Relaxed crystal structures

ScCrTe2 (P-3m1), relaxed in r2SCAN:
{"group": "P-3m1", "cell": {"a": 4.133, "c": 6.803}, "sites": [["Sc", "1a", 0, 0, 0], ["Cr", "1b", 0, 0, 0.5], ["Te", "2d", "1/3", "2/3", 0.255]]}

ScFeAs2 (P3m1), relaxed in r2SCAN:
{"group": "P3m1", "cell": {"a": 3.923, "c": 6.354}, "sites": [["Sc", "1a", 0, 0, 0], ["As", "1b", "1/3", "2/3", 0.2188], ["Fe", "1b", "1/3", "2/3", 0.5835], ["As", "1c", "2/3", "1/3", 0.719]]}

ScFeAsTe (P3m1), relaxed in r2SCAN:
{"group": "P3m1", "cell": {"a": 4.017, "c": 6.632}, "sites": [["Sc", "1a", 0, 0, 0], ["Te", "1b", "1/3", "2/3", 0.2616], ["Fe", "1b", "1/3", "2/3", 0.6548], ["As", "1c", "2/3", "1/3", 0.7661]]}

ScCoAsTe (P3m1), relaxed in r2SCAN:
{"group": "P3m1", "cell": {"a": 3.989, "c": 6.449}, "sites": [["Sc", "1a", 0, 0, 0], ["Te", "1b", "1/3", "2/3", 0.2718], ["Co", "1b", "1/3", "2/3", 0.6668], ["As", "1c", "2/3", "1/3", 0.7618]]}

Sc3FeRu4 (P4/mmm), relaxed in r2SCAN:
{"group": "P4/mmm", "cell": {"a": 3.141, "c": 12.55}, "sites": [["Fe", "1a", 0, 0, 0], ["Ru", "2h", 0.5, 0.5, 0.1102], ["Sc", "2g", 0, 0, 0.244], ["Ru", "2h", 0.5, 0.5, 0.3709], ["Sc", "1b", 0, 0, 0.5]]}

ScFeGeTe (P3m1), relaxed in r2SCAN:
{"group": "P3m1", "cell": {"a": 4.066, "c": 6.412}, "sites": [["Sc", "1a", 0, 0, 0], ["Te", "1b", "1/3", "2/3", 0.2638], ["Fe", "1b", "1/3", "2/3", 0.6701], ["Ge", "1c", "2/3", "1/3", 0.7418]]}

ScFeOs2 (Fm-3m), relaxed in r2SCAN:
{"group": "Fm-3m", "cell": {"a": 6.179}, "sites": [["Sc", "4a", 0, 0, 0], ["Fe", "4b", 0.5, 0.5, 0.5], ["Os", "8c", 0.25, 0.25, 0.25]]}
